Relaxed crystal structures

In2GaO4 (Fd-3m), relaxed in r2SCAN:
{"group": "Fd-3m", "origin": 2, "cell": {"a": 8.989}, "sites": [["Ga", "8a", 0.125, 0.125, 0.125], ["In", "16d", 0.5, 0.5, 0.5], ["O", "32e", 0.2501, 0.2501, 0.2501]]}

LaPt2O4 (P42/mmc), relaxed in r2SCAN:
{"group": "P4_2/mmc", "cell": {"a": 5.937, "c": 5.743}, "sites": [["La", "2c", 0, 0.5, 0], ["Pt", "4j", 0.2304, 0, 0], ["O", "8n", 0.2392, 0.2392, 0.25]]}

Pt2WO4 (C2/c), relaxed in r2SCAN:
{"group": "C2/c", "cell": {"a": 12.937, "b": 5.637, "c": 4.936, "beta": 104.07}, "sites": [["W", "4e", 0, 0.1845, 0.25], ["Pt", "8f", 0.2449, 0.8872, 0.2319], ["O", "8f", 0.0828, 0.9009, 0.1191], ["O", "8f", 0.0996, 0.3777, 0.1844]]}

Pd2MoO4 (C2/c), relaxed in r2SCAN:
{"group": "C2/c", "cell": {"a": 12.866, "b": 5.698, "c": 4.912, "beta": 104.31}, "sites": [["Mo", "4e", 0, 0.1882, 0.25], ["Pd", "8f", 0.2439, 0.8844, 0.2292], ["O", "8f", 0.0833, 0.9009, 0.1159], ["O", "8f", 0.0994, 0.3757, 0.1813]]}

Pt2MoO4 (C2/c), relaxed in r2SCAN:
{"group": "C2/c", "cell": {"a": 12.914, "b": 5.633, "c": 4.918, "beta": 104.11}, "sites": [["Mo", "4e", 0, 0.1863, 0.25], ["Pt", "8f", 0.2449, 0.8865, 0.2313], ["O", "8f", 0.084, 0.8999, 0.1189], ["O", "8f", 0.1001, 0.3762, 0.1845]]}

Pd2WO4 (C2/c), relaxed in r2SCAN:
{"group": "C2/c", "cell": {"a": 12.877, "b": 5.708, "c": 4.934, "beta": 104.07}, "sites": [["W", "4e", 0, 0.1852, 0.25], ["Pd", "8f", 0.2438, 0.8851, 0.2291], ["O", "8f", 0.0823, 0.9019, 0.1166], ["O", "8f", 0.0992, 0.3766, 0.1818]]}

Pt2MoO4 (R-3m), relaxed in r2SCAN:
{"group": "R-3m", "cell": {"a": 5.77, "c": 19.136}, "sites": [["Pt", "3a", 0, 0, 0], ["Pt", "9e", 0.5, 0, 0], ["Mo", "6c", 0, 0, 0.1954], ["O", "6c", 0, 0, 0.103], ["O", "18h", 0.1666, -0.1666, 0.2291]]}

Pt2MoO4 (P2/c), relaxed in r2SCAN:
{"group": "P2/c", "cell": {"a": 6.506, "b": 5.624, "c": 4.924, "beta": 106.01}, "sites": [["Mo", "2e", 0, 0.186, 0.25], ["Pt", "2f", 0.5, 0.891, 0.25], ["Pt", "2f", 0.5, 0.3842, 0.25], ["O", "4g", 0.1748, 0.9014, 0.1196], ["O", "4g", 0.1929, 0.3799, 0.1831]]}

CaPt2O4 (P42/mmc), relaxed in PBEsol:
{"group": "P4_2/mmc", "cell": {"a": 5.669, "c": 5.653}, "sites": [["Ca", "2c", 0, 0.5, 0], ["Pt", "4j", 0.2421, 0, 0], ["O", "8n", 0.2437, 0.2437, 0.25]]}

Pd2MoO4 (P2/c), relaxed in r2SCAN:
{"group": "P2/c", "cell": {"a": 6.497, "b": 5.704, "c": 4.92, "beta": 106.88}, "sites": [["Mo", "2e", 0, 0.188, 0.25], ["Pd", "2f", 0.5, 0.8919, 0.25], ["Pd", "2f", 0.5, 0.3808, 0.25], ["O", "4g", 0.1742, 0.9038, 0.1185], ["O", "4g", 0.1906, 0.3794, 0.1814]]}
